Relaxed structures from a DFT study of Nb on Ta's site in Ta2O5 (C2/c)

They can include metastable forms and reference structures, such as a clean host or a free molecule. Learned potentials proposed many of the starting structures, and made any amorphous part.

A periodic cell (NbO50Ta19), relaxed in HSE06:
70
Lattice="6.4114 -7.3006 0.0282 -7.7548 -2.4335 5.341 -5.068 -7.3006 -5.3974" pbc="T T T"
Ta -0.78 -13.398 -4.125
O -5.406 -6.778 -4.056
Ta -3.627 -10.957 -3.962
Nb -3.643 -6.1 -3.978
O -1.789 -14.936 -3.375
O -1.786 -10.071 -3.376
O 2.132 -11.92 -2.797
O -4.285 -9.477 -2.825
O -0.784 -12.424 -2.575
O -7.195 -9.99 -2.604
O -0.779 -7.562 -2.573
O -3.281 -11.83 -2.025
O 3.131 -9.4 -1.998
O -3.278 -6.968 -2.017
Ta -7.851 -8.507 -1.466
O -6.07 -12.701 -1.364
Ta -1.437 -10.937 -1.436
O -6.074 -7.824 -1.371
Ta -1.448 -6.074 -1.446
Ta -4.285 -13.358 -1.278
Ta 2.12 -10.939 -1.251
O 0.341 -10.26 -1.343
Ta -4.293 -8.497 -1.276
O 0.335 -5.394 -1.342
Ta 2.112 -6.068 -1.248
O -2.46 -14.264 -0.691
O -8.866 -11.83 -0.722
O -2.454 -9.396 -0.692
O 3.955 -6.961 -0.664
O -2.454 -4.527 -0.691
O -4.951 -14.872 -0.129
O -4.949 -9.996 -0.145
O 1.459 -7.562 -0.114
O -4.951 -5.131 -0.145
O 1.458 -2.694 -0.118
O -7.869 -14.341 0.086
O -1.461 -11.908 0.111
O -7.869 -9.471 0.086
O -1.46 -7.038 0.114
O -1.459 -2.17 0.114
O -10.364 -10.073 0.636
O -3.957 -12.511 0.661
O -3.957 -7.641 0.664
O 2.454 -5.205 0.691
O -3.957 -2.773 0.661
Ta -8.528 -10.966 1.218
Ta -2.115 -8.531 1.243
Ta -8.53 -6.106 1.223
Ta -2.115 -3.666 1.243
O -6.747 -11.644 1.308
O -0.336 -9.21 1.34
O -6.747 -6.775 1.312
O -0.336 -4.342 1.342
Ta -4.971 -10.962 1.408
Ta 1.442 -8.531 1.436
Ta -4.97 -6.095 1.409
O -3.129 -10.069 1.994
O -9.534 -7.635 1.969
O -3.128 -5.203 1.994
O -5.629 -9.479 2.544
O -5.627 -4.609 2.544
O 0.782 -7.048 2.581
O -2.126 -7.558 2.795
O -8.536 -5.121 2.766
O -4.624 -6.965 3.347
O -4.624 -2.097 3.347
Ta -2.784 -10.937 3.929
Ta -2.785 -6.073 3.93
O -1.005 -10.256 4.03
Ta -5.637 -3.633 4.093

A periodic cell (NbO50Ta19, charge -1, net moment 1 μB), relaxed in HSE06:
70
Lattice="6.4114 -7.3006 0.0282 -7.7548 -2.4335 5.341 -5.068 -7.3006 -5.3974" pbc="T T T"
Ta -0.752 -13.433 -4.126
Ta -3.627 -10.972 -3.964
O -5.468 -6.813 -4.033
Nb -3.612 -6.069 -3.972
O -1.801 -14.951 -3.367
O -1.793 -10.08 -3.382
O 2.078 -11.883 -2.78
O -4.287 -9.474 -2.827
O -0.803 -12.428 -2.566
O -7.189 -9.991 -2.602
O -0.785 -7.562 -2.579
O -3.297 -11.824 -2.026
O 3.132 -9.387 -1.999
O -3.276 -6.96 -2.006
Ta -1.43 -10.951 -1.452
Ta -7.851 -8.505 -1.467
Ta -1.448 -6.071 -1.45
O -6.07 -12.695 -1.369
O -6.072 -7.824 -1.362
Ta -4.288 -13.366 -1.274
Ta 2.112 -10.931 -1.254
O 0.323 -10.238 -1.339
Ta -4.285 -8.495 -1.279
O 0.335 -5.392 -1.338
Ta 2.113 -6.062 -1.24
O -2.444 -14.255 -0.692
O -8.848 -11.85 -0.735
O -2.458 -9.391 -0.697
O 3.945 -6.964 -0.665
O -2.459 -4.528 -0.69
O -4.933 -14.862 -0.163
O -4.948 -9.99 -0.141
O 1.456 -7.567 -0.114
O -4.955 -5.117 -0.134
O 1.442 -2.715 -0.128
O -7.87 -14.354 0.083
O -1.455 -11.896 0.114
O -7.852 -9.472 0.082
O -1.452 -7.037 0.111
O -1.463 -2.174 0.107
O -10.313 -10.16 0.585
O -3.953 -12.505 0.667
O -3.954 -7.634 0.664
O 2.43 -5.201 0.679
O -3.953 -2.767 0.687
Ta -8.551 -10.97 1.204
Ta -2.119 -8.534 1.23
Ta -8.525 -6.093 1.222
Ta -2.125 -3.667 1.243
O -6.744 -11.641 1.294
O -0.338 -9.211 1.344
O -6.74 -6.769 1.315
O -0.345 -4.341 1.34
Ta -4.977 -10.959 1.41
Ta 1.444 -8.532 1.443
Ta -4.969 -6.083 1.42
O -3.13 -10.064 1.995
O -9.484 -7.611 1.988
O -3.114 -5.21 1.993
O -5.635 -9.476 2.549
O 0.781 -7.04 2.572
O -5.606 -4.62 2.564
O -2.12 -7.563 2.787
O -8.526 -5.106 2.769
O -4.62 -6.975 3.344
O -4.625 -2.095 3.353
Ta -2.79 -10.934 3.925
Ta -2.78 -6.083 3.933
O -1.01 -10.249 4.024
Ta -5.645 -3.622 4.124

A periodic cell (NbO50Ta19, charge -2, net moment 2 μB), relaxed in HSE06:
70
Lattice="6.4114 -7.3006 0.0282 -7.7548 -2.4335 5.341 -5.068 -7.3006 -5.3974" pbc="T T T"
Ta -0.746 -13.445 -4.142
O -5.48 -6.801 -4.074
Ta -3.642 -10.997 -3.943
Nb -3.584 -6.103 -3.879
O -1.802 -14.962 -3.371
O -1.793 -10.072 -3.392
O 2.1 -11.889 -2.765
O -4.299 -9.478 -2.831
O -0.78 -12.426 -2.575
O -7.184 -9.993 -2.602
O -0.784 -7.558 -2.589
O -3.289 -11.831 -2.041
O 3.135 -9.383 -1.994
O -3.256 -7.001 -1.927
Ta -1.453 -10.976 -1.477
Ta -7.856 -8.495 -1.465
Ta -1.473 -6.061 -1.467
O -6.089 -12.678 -1.371
O 0.311 -10.236 -1.354
O -6.078 -7.816 -1.365
Ta -4.304 -8.512 -1.277
O 0.33 -5.396 -1.335
Ta -4.341 -13.435 -1.228
Ta 2.091 -10.917 -1.242
Ta 2.097 -6.067 -1.237
O -2.415 -14.251 -0.696
O -8.839 -11.848 -0.738
O -2.464 -9.399 -0.691
O 3.935 -6.96 -0.676
O -2.463 -4.527 -0.697
O -4.917 -14.87 -0.203
O -4.957 -9.995 -0.133
O 1.46 -7.586 -0.13
O -4.963 -5.107 -0.129
O 1.442 -2.701 -0.105
O -7.874 -14.343 0.081
O -1.445 -11.888 0.11
O -7.832 -9.478 0.077
O -1.434 -7.031 0.108
O -1.459 -2.17 0.102
O -10.278 -10.149 0.588
O -3.949 -12.497 0.666
O -3.961 -7.632 0.673
O 2.409 -5.202 0.662
O -3.95 -2.765 0.686
Ta -8.539 -10.973 1.204
Ta -2.115 -8.525 1.21
Ta -8.515 -6.078 1.218
Ta -2.141 -3.656 1.242
O -6.73 -11.657 1.297
O -0.342 -9.22 1.343
O -6.733 -6.764 1.317
O -0.357 -4.34 1.329
Ta -4.975 -10.964 1.418
Ta -4.969 -6.077 1.428
Ta 1.429 -8.509 1.46
O -3.129 -10.055 1.996
O -9.443 -7.587 1.976
O -3.115 -5.205 1.982
O -5.641 -9.476 2.542
O 0.784 -7.026 2.535
O -5.598 -4.619 2.578
O -2.123 -7.558 2.774
O -8.514 -5.088 2.769
O -4.623 -6.978 3.345
O -4.627 -2.094 3.351
Ta -2.785 -10.927 3.924
Ta -2.787 -6.083 3.931
O -1.008 -10.239 4.021
Ta -5.654 -3.618 4.148

A periodic cell (NbO50Ta19, charge +1, net moment 1 μB), relaxed in HSE06:
70
Lattice="6.4114 -7.3006 0.0282 -7.7548 -2.4335 5.341 -5.068 -7.3006 -5.3974" pbc="T T T"
Ta -0.835 -13.38 -4.126
O -5.46 -6.811 -4.071
Ta -3.651 -10.95 -3.956
Nb -3.726 -6.166 -4.014
O -1.8 -14.939 -3.364
O -1.778 -10.051 -3.372
O 2.277 -11.932 -2.811
O -4.285 -9.476 -2.822
O -0.777 -12.427 -2.564
O -7.194 -9.994 -2.588
O -0.803 -7.479 -2.626
O -3.268 -11.83 -2.018
O 3.13 -9.404 -1.988
O -3.276 -6.973 -2.01
Ta -1.43 -10.879 -1.506
Ta -7.851 -8.493 -1.479
O -6.076 -12.704 -1.361
O 0.367 -10.263 -1.395
O -6.074 -7.821 -1.37
Ta -1.455 -6.116 -1.357
Ta -4.293 -13.361 -1.272
Ta -4.294 -8.498 -1.268
Ta 2.098 -6.07 -1.254
O 0.32 -5.403 -1.327
Ta 2.139 -10.94 -1.233
O -2.451 -14.25 -0.666
O -8.869 -11.824 -0.718
O -2.437 -9.383 -0.695
O 3.942 -6.97 -0.661
O -2.442 -4.545 -0.676
O -4.945 -5.142 -0.155
O -4.966 -14.885 -0.131
O -4.939 -10.003 -0.139
O 1.453 -7.568 -0.109
O 1.461 -2.694 -0.114
O -7.876 -14.338 0.103
O -1.395 -11.812 0.115
O -7.867 -9.456 0.083
O -1.459 -2.182 0.128
O -1.431 -7.062 0.175
O -10.377 -10.066 0.632
O -3.956 -2.787 0.648
O -3.944 -12.511 0.659
O -3.944 -7.65 0.669
O 2.442 -5.206 0.697
Ta -8.44 -5.943 1.13
Ta -8.52 -10.945 1.18
O -6.756 -11.644 1.311
Ta -2.124 -8.57 1.281
O -6.745 -6.782 1.3
O -0.342 -4.355 1.35
Ta -2.119 -3.665 1.264
Ta -4.977 -10.962 1.416
O -0.337 -9.231 1.352
Ta 1.432 -8.535 1.443
Ta -4.954 -6.106 1.411
O -3.136 -10.09 2.004
O -9.559 -7.616 1.969
O -3.134 -5.212 2
O -5.64 -9.482 2.54
O -5.636 -4.616 2.528
O 0.784 -7.053 2.588
O -2.131 -7.576 2.818
O -8.557 -5.137 2.765
O -4.626 -2.103 3.349
O -4.632 -6.968 3.35
Ta -2.79 -6.085 3.94
Ta -2.8 -10.941 3.951
O -1.014 -10.274 4.027
Ta -5.642 -3.644 4.076

A periodic cell (NbO50Ta19, charge +2), relaxed in DD-RSH-CAM:
70
Lattice="6.4114 -7.3006 0.0282 -7.7548 -2.4335 5.341 -5.068 -7.3006 -5.3974" pbc="T T T"
Ta -0.86 -13.38 -4.149
Nb -3.698 -6.275 -4.091
Ta -3.615 -10.932 -3.956
O -5.461 -6.757 -4.039
O -1.765 -10.055 -3.364
O -1.817 -14.932 -3.348
O 2.844 -11.875 -2.898
O -4.27 -9.478 -2.829
O -0.863 -7.445 -2.69
O -0.814 -12.441 -2.582
O -7.215 -9.981 -2.596
O -3.251 -11.837 -2.009
O 3.132 -9.395 -1.981
O -3.319 -6.984 -2.034
Ta -1.414 -10.893 -1.53
O 0.442 -10.397 -1.471
Ta -7.86 -8.489 -1.487
O -6.087 -12.737 -1.352
O -6.084 -7.857 -1.367
Ta -1.499 -6.144 -1.374
O 0.283 -5.449 -1.362
Ta -4.306 -8.517 -1.268
Ta -4.304 -13.331 -1.233
Ta 2.069 -6.066 -1.246
Ta 2.221 -10.876 -1.06
O -8.874 -11.838 -0.719
O -2.423 -9.402 -0.709
O 3.935 -6.982 -0.654
O -2.476 -14.262 -0.616
O -2.432 -4.554 -0.6
O -4.908 -5.179 -0.2
O -4.968 -14.909 -0.125
O -4.928 -9.998 -0.123
O 1.453 -7.552 -0.086
O 1.478 -2.718 -0.125
O -7.9 -14.349 0.083
O -1.397 -11.791 0.126
O -7.892 -9.475 0.058
O -1.454 -7.08 0.145
O -1.485 -2.206 0.13
O -3.944 -12.474 0.628
O -10.385 -10.109 0.585
O -3.98 -2.778 0.623
O -3.948 -7.659 0.652
O 2.441 -5.205 0.682
Ta -8.46 -5.887 1.114
Ta -8.488 -10.951 1.155
O -6.745 -11.629 1.324
Ta -2.139 -8.58 1.265
O -6.765 -6.739 1.282
Ta -2.054 -3.699 1.295
Ta -4.973 -10.932 1.441
O -0.347 -9.206 1.351
Ta -4.963 -6.122 1.382
O -0.305 -4.356 1.393
Ta 1.388 -8.46 1.496
O -3.14 -10.083 2.019
O -3.136 -5.206 2.004
O -9.955 -7.412 2.156
O -5.626 -4.624 2.484
O -5.644 -9.48 2.552
O 0.773 -7.031 2.611
O -2.151 -7.577 2.79
O -8.557 -5.1 2.754
O -4.651 -6.979 3.325
O -4.638 -2.116 3.327
Ta -2.804 -6.111 3.915
Ta -2.785 -10.948 3.969
Ta -5.628 -3.684 4.034
O -0.997 -10.305 4.061

A periodic cell (NbO50Ta19), relaxed in DD-RSH-CAM:
70
Lattice="6.4114 -7.3006 0.0282 -7.7548 -2.4335 5.341 -5.068 -7.3006 -5.3974" pbc="T T T"
Ta -0.784 -13.392 -4.133
O -5.402 -6.742 -4.056
Ta -3.621 -10.952 -3.954
Nb -3.636 -6.092 -3.97
O -1.786 -14.927 -3.369
O -1.784 -10.062 -3.369
O 2.148 -11.93 -2.779
O -4.269 -9.486 -2.806
O -0.799 -12.416 -2.594
O -7.21 -9.981 -2.623
O -0.794 -7.553 -2.592
O -3.284 -11.841 -2.031
O 3.129 -9.409 -2.004
O -3.28 -6.977 -2.026
Ta -7.857 -8.512 -1.475
Ta -1.455 -6.08 -1.454
O -6.07 -12.736 -1.363
Ta -1.443 -10.943 -1.444
O -6.074 -7.858 -1.371
Ta -4.279 -13.365 -1.269
O 0.341 -10.295 -1.344
Ta -4.287 -8.503 -1.268
O 0.335 -5.429 -1.342
Ta 2.126 -10.946 -1.243
Ta 2.118 -6.074 -1.24
O -2.458 -14.273 -0.684
O -8.865 -11.839 -0.715
O -2.452 -9.405 -0.686
O 3.957 -6.97 -0.657
O -2.453 -4.536 -0.684
O -4.936 -14.865 -0.106
O -4.935 -9.987 -0.126
O 1.474 -7.553 -0.094
O -4.936 -5.122 -0.126
O 1.473 -2.685 -0.098
O -7.884 -14.35 0.067
O -1.476 -11.917 0.092
O -7.884 -9.48 0.066
O -1.475 -7.046 0.094
O -1.474 -2.179 0.094
O -10.368 -10.062 0.63
O -3.959 -12.502 0.655
O -3.959 -7.631 0.657
O 2.453 -5.196 0.685
O -3.959 -2.764 0.654
Ta -8.535 -10.96 1.209
Ta -2.121 -8.525 1.235
Ta -8.536 -6.1 1.214
Ta -2.121 -3.66 1.235
O -6.748 -11.609 1.308
O -0.336 -9.176 1.34
O -6.747 -6.741 1.312
O -0.336 -4.308 1.342
Ta -4.965 -10.956 1.416
Ta 1.448 -8.526 1.444
Ta -4.964 -6.09 1.417
O -3.127 -10.06 2.001
O -9.532 -7.626 1.975
O -3.126 -5.194 2.001
O -5.614 -9.487 2.564
O 0.798 -7.057 2.6
O -5.612 -4.618 2.564
O -8.551 -5.112 2.747
O -2.141 -7.549 2.776
O -4.627 -6.974 3.34
O -4.627 -2.106 3.34
Ta -2.79 -10.943 3.921
Ta -2.791 -6.079 3.922
O -1.006 -10.291 4.03
Ta -5.632 -3.639 4.101

A periodic cell (NbO50Ta19, charge -1, net moment 1 μB), relaxed in DD-RSH-CAM:
70
Lattice="6.4114 -7.3006 0.0282 -7.7548 -2.4335 5.341 -5.068 -7.3006 -5.3974" pbc="T T T"
Ta -0.752 -13.429 -4.131
Ta -3.623 -10.966 -3.961
O -5.471 -6.791 -4.034
Nb -3.609 -6.057 -3.957
O -1.802 -14.942 -3.359
O -1.791 -10.07 -3.377
O 2.084 -11.889 -2.763
O -4.27 -9.482 -2.809
O -0.814 -12.417 -2.585
O -7.202 -9.983 -2.619
O -0.806 -7.55 -2.6
O -3.298 -11.834 -2.033
O 3.134 -9.397 -2.004
O -3.28 -6.965 -2.012
Ta -1.434 -10.954 -1.462
Ta -7.854 -8.51 -1.474
Ta -1.453 -6.075 -1.458
O -6.069 -12.733 -1.366
O -6.071 -7.858 -1.363
Ta -4.284 -13.371 -1.266
O 0.325 -10.266 -1.333
Ta -4.281 -8.5 -1.274
O 0.334 -5.428 -1.338
Ta 2.115 -10.937 -1.247
Ta 2.116 -6.069 -1.231
O -2.441 -14.263 -0.684
O -8.846 -11.861 -0.729
O -2.457 -9.398 -0.69
O 3.945 -6.971 -0.657
O -2.458 -4.536 -0.683
O -4.912 -14.866 -0.145
O -4.933 -9.98 -0.122
O 1.472 -7.56 -0.095
O -4.94 -5.107 -0.116
O 1.455 -2.709 -0.114
O -7.882 -14.363 0.065
O -1.471 -11.901 0.094
O -7.865 -9.479 0.064
O -1.466 -7.046 0.093
O -1.478 -2.184 0.088
O -10.311 -10.154 0.573
O -3.956 -12.497 0.66
O -3.953 -7.627 0.656
O 2.425 -5.191 0.669
O -3.953 -2.758 0.68
Ta -8.558 -10.961 1.195
Ta -2.122 -8.529 1.224
Ta -8.528 -6.087 1.215
Ta -2.127 -3.662 1.237
O -6.745 -11.608 1.293
O -0.338 -9.177 1.345
O -6.74 -6.736 1.314
O -0.344 -4.309 1.341
Ta -4.978 -10.956 1.417
Ta -4.964 -6.08 1.425
Ta 1.448 -8.527 1.453
O -3.13 -10.055 2.003
O -9.487 -7.595 1.999
O -3.113 -5.201 1.998
O -5.62 -9.487 2.568
O 0.795 -7.047 2.591
O -5.59 -4.63 2.578
O -8.538 -5.092 2.748
O -2.135 -7.555 2.769
O -4.621 -6.984 3.337
O -4.626 -2.104 3.344
Ta -2.793 -10.938 3.921
Ta -2.784 -6.09 3.927
O -1.009 -10.282 4.026
Ta -5.642 -3.627 4.131

A periodic cell (NbO50Ta19, charge -2, net moment 2 μB), relaxed in DD-RSH-CAM:
70
Lattice="6.4114 -7.3006 0.0282 -7.7548 -2.4335 5.341 -5.068 -7.3006 -5.3974" pbc="T T T"
Ta -0.737 -13.442 -4.145
O -5.49 -6.79 -4.066
Ta -3.636 -10.99 -3.941
Nb -3.574 -6.091 -3.879
O -1.801 -14.953 -3.361
O -1.79 -10.066 -3.387
O -4.283 -9.487 -2.814
O 2.107 -11.886 -2.746
O -0.794 -12.415 -2.592
O -7.198 -9.983 -2.623
O -0.807 -7.549 -2.613
O -3.284 -11.831 -2.051
O 3.136 -9.391 -2
O -3.268 -7.004 -1.929
Ta -1.455 -10.977 -1.484
Ta -7.861 -8.5 -1.473
Ta -1.485 -6.07 -1.479
O -6.091 -12.705 -1.373
O -6.08 -7.852 -1.362
O 0.311 -10.262 -1.348
Ta -4.301 -8.518 -1.271
O 0.326 -5.437 -1.336
Ta -4.336 -13.435 -1.219
Ta 2.093 -10.924 -1.238
Ta 2.098 -6.073 -1.227
O -2.409 -14.258 -0.687
O -8.838 -11.862 -0.733
O -2.466 -9.406 -0.684
O 3.938 -6.969 -0.666
O -2.462 -4.535 -0.687
O -4.902 -14.857 -0.188
O -4.944 -9.986 -0.114
O 1.475 -7.575 -0.11
O -4.946 -5.099 -0.108
O 1.456 -2.698 -0.095
O -7.889 -14.356 0.062
O -1.46 -11.895 0.09
O -7.847 -9.489 0.057
O -1.45 -7.041 0.092
O -1.474 -2.181 0.082
O -10.277 -10.16 0.57
O -3.948 -12.485 0.66
O -3.962 -7.627 0.668
O 2.407 -5.193 0.656
O -3.949 -2.756 0.678
Ta -8.549 -10.969 1.191
Ta -2.116 -8.519 1.203
Ta -8.518 -6.073 1.211
Ta -2.143 -3.65 1.234
O -6.733 -11.622 1.3
O -0.341 -9.188 1.344
O -6.732 -6.731 1.319
O -0.356 -4.308 1.329
Ta -4.973 -10.959 1.427
Ta -4.963 -6.074 1.434
Ta 1.434 -8.503 1.47
O -3.129 -10.047 2.005
O -9.435 -7.568 1.989
O -3.116 -5.197 1.991
O -5.625 -9.486 2.562
O 0.801 -7.035 2.554
O -5.583 -4.628 2.594
O -8.525 -5.072 2.748
O -2.137 -7.551 2.757
O -4.626 -6.985 3.336
O -4.625 -2.105 3.344
Ta -2.789 -10.93 3.918
Ta -2.787 -6.091 3.925
O -1.008 -10.271 4.022
Ta -5.653 -3.625 4.155

A periodic cell (NbO50Ta19, charge +1, net moment 1 μB), relaxed in DD-RSH-CAM:
70
Lattice="6.4114 -7.3006 0.0282 -7.7548 -2.4335 5.341 -5.068 -7.3006 -5.3974" pbc="T T T"
Ta -0.847 -13.378 -4.134
O -5.465 -6.784 -4.073
Nb -3.732 -6.158 -4.002
Ta -3.655 -10.949 -3.95
O -1.803 -14.932 -3.356
O -1.782 -10.04 -3.369
O 2.29 -11.948 -2.794
O -4.272 -9.486 -2.802
O -0.797 -12.415 -2.586
O -7.212 -9.982 -2.609
O -0.82 -7.47 -2.641
O -3.267 -11.837 -2.023
O 3.129 -9.414 -1.996
O -3.279 -6.985 -2.011
Ta -1.428 -10.871 -1.526
Ta -7.855 -8.495 -1.485
O -6.074 -12.739 -1.357
O 0.37 -10.295 -1.402
O -6.075 -7.853 -1.37
Ta -1.46 -6.129 -1.359
Ta -4.288 -13.366 -1.261
Ta -4.293 -8.503 -1.257
O 0.318 -5.441 -1.324
Ta 2.147 -10.956 -1.238
Ta 2.098 -6.077 -1.246
O -2.445 -14.247 -0.659
O -8.87 -11.829 -0.707
O -2.436 -9.389 -0.689
O 3.94 -6.98 -0.657
O -2.435 -4.56 -0.674
O -4.952 -14.877 -0.103
O -4.926 -9.994 -0.118
O 1.467 -7.56 -0.088
O -4.926 -5.134 -0.137
O 1.473 -2.686 -0.093
O -7.894 -14.348 0.084
O -1.397 -11.803 0.097
O -7.888 -9.46 0.066
O -1.475 -2.193 0.109
O -1.44 -7.073 0.166
O -3.937 -12.498 0.649
O -10.387 -10.055 0.628
O -3.958 -2.781 0.637
O -3.941 -7.644 0.665
O 2.441 -5.2 0.691
Ta -8.428 -5.92 1.11
Ta -8.527 -10.93 1.177
O -6.762 -11.609 1.31
Ta -2.128 -8.568 1.28
O -6.735 -6.742 1.294
Ta -2.126 -3.661 1.253
Ta -4.979 -10.962 1.422
O -0.339 -9.204 1.356
Ta 1.433 -8.535 1.45
Ta -4.942 -6.099 1.416
O -0.347 -4.324 1.351
O -3.139 -10.084 2.011
O -9.54 -7.613 1.967
O -3.13 -5.205 2.009
O -5.625 -9.493 2.559
O 0.799 -7.065 2.611
O -5.617 -4.624 2.55
O -8.567 -5.125 2.741
O -2.148 -7.57 2.803
O -4.632 -6.978 3.345
O -4.627 -2.112 3.342
Ta -2.804 -10.952 3.944
Ta -2.792 -6.087 3.933
O -1.017 -10.305 4.028
Ta -5.641 -3.647 4.085
